Relaxed structures from a DFT study of MoF4 adsorbed on Mo(110) precovered with 23.2 B per nm²

They can include metastable forms and reference structures, such as a clean host or a free molecule. Learned potentials proposed many of the starting structures, and made any amorphous part.

A slab (B26F4Mo65), relaxed in rev-vdW-DF2 with the first 32 atoms held:
95
Lattice="10.9074 0 0 -3.6358 10.2836 0 0 0 25" pbc="T T F"
Mo 0 0 6
Mo 2.727 0 6
Mo 5.454 0 6
Mo 8.181 0 6
Mo -0.909 2.571 6
Mo 1.818 2.571 6
Mo 4.545 2.571 6
Mo 7.272 2.571 6
Mo -1.818 5.142 6
Mo 0.909 5.142 6
Mo 3.636 5.142 6
Mo 6.363 5.142 6
Mo -2.727 7.713 6
Mo 0 7.713 6
Mo 2.727 7.713 6
Mo 5.454 7.713 6
Mo 0.909 1.285 8.226
Mo 3.636 1.285 8.226
Mo 6.363 1.285 8.226
Mo 9.089 1.285 8.226
Mo 0 3.856 8.226
Mo 2.727 3.856 8.226
Mo 5.454 3.856 8.226
Mo 8.181 3.856 8.226
Mo -0.909 6.427 8.226
Mo 1.818 6.427 8.226
Mo 4.545 6.427 8.226
Mo 7.272 6.427 8.226
Mo -1.818 8.998 8.226
Mo 0.909 8.998 8.226
Mo 3.636 8.998 8.226
Mo 6.363 8.998 8.226
Mo 4.557 2.591 10.306
Mo 6.348 5.124 10.306
Mo -2.712 7.731 10.306
Mo -0.921 10.263 10.306
Mo 10.882 0.018 10.527
Mo 1.754 2.606 10.475
Mo 7.297 2.553 10.527
Mo -1.763 5.093 10.475
Mo 3.569 5.189 10.495
Mo 0.067 7.665 10.495
Mo 5.399 7.761 10.475
Mo 1.882 10.248 10.475
Mo 8.187 0.009 10.598
Mo 9.992 2.562 10.598
Mo 0.9 5.13 10.551
Mo 2.736 7.725 10.551
Mo 3.636 1.286 12.264
Mo 7.272 6.427 12.264
Mo 5.318 3.952 12.481
Mo -1.682 8.902 12.481
Mo 1.011 1.206 12.815
Mo 6.261 1.365 12.815
Mo 2.759 3.731 12.781
Mo 8.072 3.926 12.815
Mo -1.038 6.415 12.78
Mo 4.674 6.439 12.78
Mo 6.471 8.929 12.815
Mo 0.877 9.124 12.781
Mo -0.018 3.832 12.92
Mo 1.818 6.428 12.932
Mo 3.653 9.023 12.92
Mo 9.09 1.285 12.951
B 2.715 0.113 14.029
B 4.557 2.458 14.029
B 6.473 5.169 14.029
B 8.07 7.686 14.029
B 6.31 3.25 14.288
B -2.675 9.604 14.288
B 4.372 0.717 14.393
B 2.9 1.854 14.394
B 8.053 5.923 14.393
B 6.49 6.932 14.393
B 10.508 0.282 14.529
B 7.671 2.288 14.529
B 1.433 2.834 14.52
B -1.442 4.867 14.52
B 5.077 7.988 14.52
B 2.203 10.02 14.52
B 7.471 0.478 14.584
B -0.199 2.093 14.584
B 9.312 3.081 14.584
B 1.625 4.645 14.551
B 0.202 5.651 14.551
B 3.434 7.203 14.551
B 2.011 8.209 14.551
B 5.232 9.774 14.584
B 3.293 5.384 14.835
B 0.343 7.47 14.836
F 4.209 4.737 15.62
F -0.573 8.118 15.62
Mo 1.818 6.427 16.007
F 1.068 5.37 17.377
F 2.569 7.484 17.377

A slab (B26F4Mo65), relaxed in rev-vdW-DF2 with the first 32 atoms held:
95
Lattice="10.9074 0 0 -3.6358 10.2836 0 0 0 25" pbc="T T F"
Mo 0 0 6
Mo 2.727 0 6
Mo 5.454 0 6
Mo 8.181 0 6
Mo -0.909 2.571 6
Mo 1.818 2.571 6
Mo 4.545 2.571 6
Mo 7.272 2.571 6
Mo -1.818 5.142 6
Mo 0.909 5.142 6
Mo 3.636 5.142 6
Mo 6.363 5.142 6
Mo -2.727 7.713 6
Mo 0 7.713 6
Mo 2.727 7.713 6
Mo 5.454 7.713 6
Mo 0.909 1.285 8.226
Mo 3.636 1.285 8.226
Mo 6.363 1.285 8.226
Mo 9.089 1.285 8.226
Mo 0 3.856 8.226
Mo 2.727 3.856 8.226
Mo 5.454 3.856 8.226
Mo 8.181 3.856 8.226
Mo -0.909 6.427 8.226
Mo 1.818 6.427 8.226
Mo 4.545 6.427 8.226
Mo 7.272 6.427 8.226
Mo -1.818 8.998 8.226
Mo 0.909 8.998 8.226
Mo 3.636 8.998 8.226
Mo 6.363 8.998 8.226
Mo 4.561 2.599 10.301
Mo 6.342 5.134 10.324
Mo -2.709 7.721 10.32
Mo -0.923 10.264 10.323
Mo 10.897 0.004 10.535
Mo 1.749 2.594 10.471
Mo 7.295 2.558 10.512
Mo -1.773 5.092 10.475
Mo 0.889 5.114 10.526
Mo 3.574 5.176 10.477
Mo 0.03 7.687 10.485
Mo 2.746 7.731 10.544
Mo 5.396 7.757 10.487
Mo 1.887 10.248 10.464
Mo 8.186 0.008 10.587
Mo 9.997 2.55 10.595
Mo 3.676 1.334 12.249
Mo 7.261 6.441 12.3
Mo 5.337 3.955 12.479
Mo -1.686 8.9 12.571
Mo 1.777 6.423 12.664
Mo 6.48 8.941 12.738
Mo 6.292 1.372 12.785
Mo 2.783 3.736 12.82
Mo 8.048 3.903 12.818
Mo -1.071 6.414 12.815
Mo 0.871 9.147 12.792
Mo 1.036 1.155 12.892
Mo 9.085 1.271 12.925
Mo -0.014 3.824 12.889
Mo 4.686 6.4 12.921
Mo 3.652 8.971 13.016
B 2.837 0.159 13.953
B 4.606 2.483 14.063
B 6.471 5.122 14.088
B 8.021 7.706 14.109
B 6.295 3.239 14.332
B 3.067 5.463 14.262
B 0.467 7.354 14.275
B 4.421 0.748 14.389
B 2.927 1.874 14.377
B 8.059 5.84 14.352
B 6.456 6.894 14.399
B 3.199 7.125 14.424
B 10.492 0.291 14.49
B 7.669 2.271 14.542
B 1.428 2.836 14.512
B 1.578 4.654 14.536
B -1.433 4.831 14.498
B 0.212 5.652 14.525
B 1.932 8.191 14.536
B 2.211 10.04 14.511
B 7.466 0.491 14.573
B -0.194 2.112 14.562
B 9.321 3.064 14.574
B -2.536 9.586 14.559
B 5.265 9.822 14.563
B 4.969 7.909 14.754
Mo 6.762 8.73 15.929
F -2.122 9.537 15.973
F 4.783 7.859 16.22
F 7.347 7.443 17.187
F 6.41 9.857 17.391

A slab (B26F4Mo65), relaxed in rev-vdW-DF2 with the first 32 atoms held:
95
Lattice="10.9074 0 0 -3.6358 10.2836 0 0 0 25" pbc="T T F"
Mo 0 0 6
Mo 2.727 0 6
Mo 5.454 0 6
Mo 8.181 0 6
Mo -0.909 2.571 6
Mo 1.818 2.571 6
Mo 4.545 2.571 6
Mo 7.272 2.571 6
Mo -1.818 5.142 6
Mo 0.909 5.142 6
Mo 3.636 5.142 6
Mo 6.363 5.142 6
Mo -2.727 7.713 6
Mo 0 7.713 6
Mo 2.727 7.713 6
Mo 5.454 7.713 6
Mo 0.909 1.285 8.226
Mo 3.636 1.285 8.226
Mo 6.363 1.285 8.226
Mo 9.089 1.285 8.226
Mo 0 3.856 8.226
Mo 2.727 3.856 8.226
Mo 5.454 3.856 8.226
Mo 8.181 3.856 8.226
Mo -0.909 6.427 8.226
Mo 1.818 6.427 8.226
Mo 4.545 6.427 8.226
Mo 7.272 6.427 8.226
Mo -1.818 8.998 8.226
Mo 0.909 8.998 8.226
Mo 3.636 8.998 8.226
Mo 6.363 8.998 8.226
Mo 4.557 2.593 10.318
Mo 6.346 5.124 10.318
Mo -2.711 7.729 10.316
Mo -0.919 10.264 10.316
Mo 10.89 0.012 10.523
Mo 1.755 2.605 10.468
Mo 7.297 2.554 10.533
Mo -1.768 5.088 10.466
Mo 0.897 5.122 10.549
Mo 3.571 5.188 10.497
Mo 0.054 7.675 10.477
Mo 2.741 7.73 10.549
Mo 5.401 7.761 10.468
Mo 1.885 10.255 10.466
Mo 8.194 0.01 10.597
Mo 9.994 2.555 10.597
Mo 3.641 1.292 12.283
Mo 7.267 6.421 12.283
Mo 5.332 3.943 12.493
Mo -1.678 8.899 12.493
Mo 1.012 1.198 12.809
Mo 6.268 1.373 12.825
Mo 2.789 3.718 12.808
Mo 8.067 3.917 12.825
Mo -1.07 6.41 12.783
Mo 4.697 6.415 12.808
Mo 1.737 6.484 12.815
Mo 6.48 8.93 12.808
Mo 0.872 9.157 12.783
Mo -0.008 3.834 12.919
Mo 3.655 9.014 12.919
Mo 9.093 1.283 12.968
B 2.711 0.114 14.055
B 4.568 2.462 14.068
B 6.473 5.157 14.068
B 8.068 7.69 14.055
B 6.305 3.255 14.334
B 3.098 5.522 14.286
B -2.661 9.595 14.321
B 4.376 0.714 14.406
B 2.904 1.859 14.415
B 8.057 5.92 14.406
B 6.487 6.926 14.415
B 10.519 0.275 14.536
B 7.67 2.29 14.543
B 1.428 2.81 14.52
B 1.627 4.633 14.496
B -1.441 4.855 14.529
B 0.216 5.598 14.501
B 3.446 7.206 14.496
B 0.307 7.496 14.474
B 5.098 8.001 14.52
B 2.066 8.214 14.501
B 2.214 10.024 14.529
B 7.474 0.474 14.591
B -0.194 2.088 14.585
B 9.316 3.08 14.591
B 5.239 9.771 14.585
F -0.239 7.882 15.698
Mo 1.796 6.443 16.046
F 3.216 5.439 16.829
F 0.636 5.676 17.312
F 2.133 7.795 17.311

A slab (B26F4Mo65, net moment 0.9 μB), relaxed in rev-vdW-DF2 with the first 32 atoms held:
95
Lattice="10.9074 0 0 -3.6358 10.2836 0 0 0 25" pbc="T T F"
Mo 0 0 6
Mo 2.727 0 6
Mo 5.454 0 6
Mo 8.181 0 6
Mo -0.909 2.571 6
Mo 1.818 2.571 6
Mo 4.545 2.571 6
Mo 7.272 2.571 6
Mo -1.818 5.142 6
Mo 0.909 5.142 6
Mo 3.636 5.142 6
Mo 6.363 5.142 6
Mo -2.727 7.713 6
Mo 0 7.713 6
Mo 2.727 7.713 6
Mo 5.454 7.713 6
Mo 0.909 1.285 8.226
Mo 3.636 1.285 8.226
Mo 6.363 1.285 8.226
Mo 9.089 1.285 8.226
Mo 0 3.856 8.226
Mo 2.727 3.856 8.226
Mo 5.454 3.856 8.226
Mo 8.181 3.856 8.226
Mo -0.909 6.427 8.226
Mo 1.818 6.427 8.226
Mo 4.545 6.427 8.226
Mo 7.272 6.427 8.226
Mo -1.818 8.998 8.226
Mo 0.909 8.998 8.226
Mo 3.636 8.998 8.226
Mo 6.363 8.998 8.226
Mo 4.559 2.59 10.316
Mo 6.348 5.125 10.313
Mo -2.712 7.733 10.318
Mo -0.921 10.264 10.318
Mo 10.89 0.015 10.53
Mo 1.747 2.599 10.469
Mo 7.286 2.562 10.524
Mo -1.77 5.095 10.472
Mo 3.579 5.175 10.472
Mo 0.06 7.67 10.488
Mo 5.408 7.769 10.469
Mo 1.882 10.252 10.463
Mo 8.185 0.013 10.594
Mo 9.985 2.564 10.595
Mo 0.891 5.13 10.556
Mo 2.739 7.729 10.553
Mo 3.631 1.28 12.281
Mo 7.278 6.435 12.279
Mo 5.305 3.962 12.501
Mo -1.697 8.909 12.499
Mo 1.006 1.186 12.828
Mo 6.258 1.375 12.808
Mo 2.768 3.691 12.78
Mo 8.049 3.926 12.82
Mo 1.887 6.355 12.837
Mo 4.702 6.446 12.763
Mo -1.038 6.451 12.836
Mo 6.489 8.938 12.845
Mo 0.862 9.127 12.778
Mo 9.085 1.3 12.948
Mo -0.018 3.842 12.895
Mo 3.661 9.032 12.92
B 2.703 0.111 14.074
B 4.563 2.455 14.061
B 6.476 5.168 14.054
B 8.066 7.693 14.073
B 6.289 3.254 14.323
B 0.512 7.37 14.275
B -2.661 9.602 14.342
B 4.373 0.71 14.412
B 2.893 1.857 14.401
B 8.064 5.917 14.402
B 6.48 6.929 14.393
B 10.506 0.287 14.537
B 7.66 2.297 14.536
B 1.416 2.843 14.526
B 1.567 4.629 14.469
B -1.436 4.857 14.522
B 3.28 5.382 14.504
B 0.237 5.66 14.528
B 3.415 7.253 14.478
B 1.986 8.217 14.506
B 2.2 10.029 14.52
B 7.468 0.494 14.574
B -0.208 2.099 14.577
B 9.308 3.084 14.575
B 5.048 7.988 14.594
B 5.23 9.806 14.565
F 3.943 5.023 15.706
Mo 4.005 7.214 16.569
F 2.316 6.652 17.098
F 5.545 6.469 17.266
F 3.988 8.883 17.362

A slab (B26F4Mo65), relaxed in rev-vdW-DF2 with the first 32 atoms held:
95
Lattice="10.9074 0 0 -3.6358 10.2836 0 0 0 25" pbc="T T F"
Mo 0 0 6
Mo 2.727 0 6
Mo 5.454 0 6
Mo 8.181 0 6
Mo -0.909 2.571 6
Mo 1.818 2.571 6
Mo 4.545 2.571 6
Mo 7.272 2.571 6
Mo -1.818 5.142 6
Mo 0.909 5.142 6
Mo 3.636 5.142 6
Mo 6.363 5.142 6
Mo -2.727 7.713 6
Mo 0 7.713 6
Mo 2.727 7.713 6
Mo 5.454 7.713 6
Mo 0.909 1.285 8.226
Mo 3.636 1.285 8.226
Mo 6.363 1.285 8.226
Mo 9.089 1.285 8.226
Mo 0 3.856 8.226
Mo 2.727 3.856 8.226
Mo 5.454 3.856 8.226
Mo 8.181 3.856 8.226
Mo -0.909 6.427 8.226
Mo 1.818 6.427 8.226
Mo 4.545 6.427 8.226
Mo 7.272 6.427 8.226
Mo -1.818 8.998 8.226
Mo 0.909 8.998 8.226
Mo 3.636 8.998 8.226
Mo 6.363 8.998 8.226
Mo 4.557 2.592 10.318
Mo 6.346 5.123 10.318
Mo -2.711 7.729 10.316
Mo -0.919 10.263 10.316
Mo 10.89 0.012 10.523
Mo 1.755 2.605 10.468
Mo 7.297 2.553 10.533
Mo -1.769 5.088 10.466
Mo 0.897 5.122 10.549
Mo 3.571 5.187 10.497
Mo 0.054 7.675 10.477
Mo 2.741 7.73 10.549
Mo 5.401 7.761 10.468
Mo 1.885 10.255 10.466
Mo 8.194 0.009 10.597
Mo 9.994 2.555 10.597
Mo 3.641 1.293 12.283
Mo 7.266 6.42 12.283
Mo 5.332 3.943 12.493
Mo -1.678 8.899 12.493
Mo 1.012 1.197 12.809
Mo 6.268 1.373 12.825
Mo 2.789 3.717 12.808
Mo 8.066 3.917 12.825
Mo -1.071 6.41 12.782
Mo 4.696 6.415 12.808
Mo 1.737 6.484 12.815
Mo 6.48 8.93 12.809
Mo 0.872 9.157 12.782
Mo -0.008 3.833 12.92
Mo 3.655 9.014 12.92
Mo 9.093 1.283 12.968
B 2.711 0.114 14.055
B 4.568 2.462 14.068
B 6.473 5.156 14.068
B 8.068 7.69 14.055
B 6.305 3.254 14.334
B 3.097 5.522 14.286
B -2.661 9.595 14.321
B 4.376 0.714 14.406
B 2.904 1.859 14.415
B 8.057 5.92 14.406
B 6.487 6.926 14.415
B 10.518 0.275 14.536
B 7.67 2.289 14.543
B 1.428 2.81 14.52
B 1.627 4.633 14.496
B -1.441 4.855 14.529
B 0.216 5.598 14.5
B 3.446 7.205 14.496
B 0.305 7.497 14.472
B 5.098 8.001 14.52
B 2.066 8.214 14.5
B 2.214 10.024 14.529
B 7.474 0.474 14.591
B -0.194 2.087 14.585
B 9.316 3.079 14.591
B 5.239 9.771 14.585
F -0.239 7.883 15.697
Mo 1.794 6.444 16.046
F 3.212 5.44 16.833
F 0.631 5.679 17.311
F 2.128 7.797 17.309
